Relaxed structures from a DFT study of Si substituting for Ru at the Σ7 (321)[-111] symmetric tilt grain boundary in CsCl-type RuAl

They can include metastable forms and reference structures, such as a clean host or a free molecule. Learned potentials proposed many of the starting structures, and made any amorphous part.

A slab (Al90Ru89Si, net moment 7.6 μB), relaxed in r2SCAN with the first 24 atoms held:
180
Lattice="8.6113 -6.4441 0 6.889 6.4441 0 0 0 36.19" pbc="T T F"
Al 6.046 -1.102 15.931
Al 11.212 -1.102 15.931
Al 7.768 5.342 15.931
Ru 3.434 -1.059 16.024
Ru 8.601 -1.059 16.024
Ru 13.768 -1.059 16.024
Ru 1.659 0.991 17.229
Ru 6.826 0.991 17.229
Ru 11.992 0.991 17.229
Al 7.652 -5.491 17.29
Al 4.207 0.953 17.29
Al 9.374 0.953 17.29
Ru 6.867 -3.093 17.421
Ru 12.033 -3.093 17.421
Ru 8.589 3.351 17.421
Al 4.282 -3.061 17.555
Al 9.449 -3.061 17.555
Al 6.005 3.383 17.555
Ru 3.332 -0.911 18.633
Ru 8.499 -0.911 18.633
Ru 13.665 -0.911 18.633
Al 5.945 -0.894 18.704
Al 11.111 -0.894 18.704
Al 7.667 5.55 18.704
Al 7.631 -5.664 6.506
Al 4.187 0.78 6.506
Al 9.354 0.78 6.506
Ru 1.625 0.766 6.578
Ru 6.792 0.766 6.578
Ru 11.958 0.766 6.578
Ru 5.246 -1.436 7.225
Ru 10.413 -1.436 7.225
Ru 6.969 5.008 7.225
Al 2.677 -1.515 7.281
Al 7.844 -1.515 7.281
Al 13.011 -1.515 7.281
Ru 8.779 -3.812 7.876
Ru 5.335 2.633 7.876
Ru 10.501 2.632 7.876
Al 6.174 -3.742 7.994
Al 11.341 -3.742 7.994
Al 7.896 2.702 7.994
Ru 3.469 0.364 8.843
Ru 8.636 0.364 8.843
Ru 13.803 0.364 8.843
Al 0.884 0.328 8.906
Al 6.051 0.328 8.906
Al 11.217 0.328 8.906
Ru 6.952 -1.953 9.628
Ru 12.119 -1.953 9.628
Al 4.36 -1.944 9.615
Al 9.527 -1.944 9.615
Al 6.083 4.5 9.615
Ru 8.675 4.491 9.628
Al 7.852 -4.229 10.344
Al 4.408 2.215 10.344
Al 9.575 2.215 10.344
Ru 10.421 -4.229 10.375
Ru 6.977 2.215 10.375
Ru 12.144 2.215 10.375
Al 2.619 -0.107 11.22
Ru 5.199 -0.102 11.215
Al 7.786 -0.107 11.221
Ru 10.366 -0.102 11.215
Al 12.952 -0.107 11.221
Ru 6.922 6.342 11.215
Ru 3.467 -2.402 12.016
Al 6.038 -2.4 12.049
Ru 8.634 -2.403 12.016
Al 11.205 -2.4 12.049
Ru 5.189 4.042 12.016
Al 7.76 4.044 12.049
Al 9.553 -4.683 12.733
Al 6.108 1.761 12.733
Al 11.275 1.761 12.733
Ru 6.962 -4.68 12.75
Ru 3.517 1.764 12.75
Ru 8.684 1.764 12.75
Ru 1.738 -0.559 13.602
Al 4.333 -0.572 13.589
Ru 6.905 -0.559 13.602
Al 9.499 -0.573 13.589
Ru 12.072 -0.559 13.602
Al 14.666 -0.572 13.589
Al 7.702 -2.863 14.445
Al 4.258 3.581 14.444
Al 9.424 3.581 14.445
Ru 5.109 -2.897 14.514
Ru 10.276 -2.897 14.514
Ru 6.832 3.547 14.515
Al 2.777 1.297 15.032
Al 7.944 1.296 15.031
Al 13.111 1.296 15.032
Ru 8.771 -5.151 15.141
Ru 5.325 1.293 15.141
Ru 10.492 1.293 15.141
Ru 8.639 -4.948 19.434
Ru 5.196 1.494 19.434
Ru 10.361 1.495 19.435
Al 2.629 1.492 19.51
Al 7.794 1.492 19.508
Al 12.96 1.492 19.51
Ru 10.233 -2.69 20.146
Ru 6.789 3.753 20.145
Ru 5.064 -2.688 20.15
Al 7.636 -2.706 20.169
Al 4.192 3.736 20.166
Al 9.36 3.738 20.174
Ru 1.688 -0.377 21.024
Al 4.281 -0.36 21.032
Ru 6.854 -0.379 21.029
Al 9.449 -0.36 21.031
Ru 12.023 -0.377 21.03
Al 14.618 -0.359 21.029
Ru 6.867 -4.509 21.833
Al 9.455 -4.521 21.847
Ru 3.424 1.934 21.834
Al 6.01 1.925 21.842
Ru 8.588 1.931 21.83
Al 11.173 1.926 21.843
Ru 3.394 -2.215 22.579
Al 5.963 -2.223 22.572
Ru 8.557 -2.218 22.576
Al 11.126 -2.227 22.563
Ru 5.112 4.228 22.567
Al 7.686 4.22 22.565
Ru 8.588 -6.362 23.429
Al 2.558 0.083 23.417
Ru 5.14 0.086 23.433
Al 7.727 0.085 23.419
Ru 10.308 0.084 23.433
Al 12.898 0.087 23.425
Al 7.73 -4.059 24.216
Ru 10.315 -4.062 24.231
Al 4.294 2.393 24.218
Ru 6.871 2.381 24.218
Al 9.454 2.39 24.209
Ru 12.03 2.382 24.222
Al 4.246 -1.765 24.976
Ru 6.826 -1.765 24.971
Al 9.408 -1.763 24.976
Ru 11.984 -1.77 24.953
Al 5.962 4.677 24.959
Ru 8.549 4.675 24.961
Al 0.869 0.55 25.845
Al 11.205 0.549 25.849
Ru 13.776 0.538 25.829
Ru 3.436 0.55 25.812
Al 6.03 0.553 25.849
Ru 8.603 0.553 25.814
Al 6.017 -3.607 26.613
Ru 8.606 -3.609 26.592
Al 11.193 -3.606 26.641
Ru 5.172 2.846 26.604
Al 7.744 2.837 26.617
Ru 10.328 2.83 26.595
Al 12.816 -1.346 27.225
Al 2.512 -1.324 27.262
Al 7.681 -1.327 27.278
Ru 5.097 -1.295 27.362
Ru 10.268 -1.289 27.359
Ru 6.801 5.154 27.372
Al 7.799 -5.384 28.193
Al 4.348 1.059 28.207
Al 9.525 1.052 28.214
Ru 1.775 0.951 28.334
Ru 6.965 0.959 28.326
Ru 12.161 0.922 28.36
Al 4.36 -3.203 28.932
Al 9.528 -3.192 28.943
Al 6.082 3.234 28.942
Ru 6.915 -3.082 28.988
Ru 12.128 -3.005 29.02
Ru 8.638 3.391 28.994
Ru 3.235 -0.914 29.607
Ru 8.41 -0.902 29.609
Si 13.483 -0.9 29.628
Al 5.797 -0.879 29.7
Al 10.916 -0.871 29.695
Al 7.515 5.574 29.717
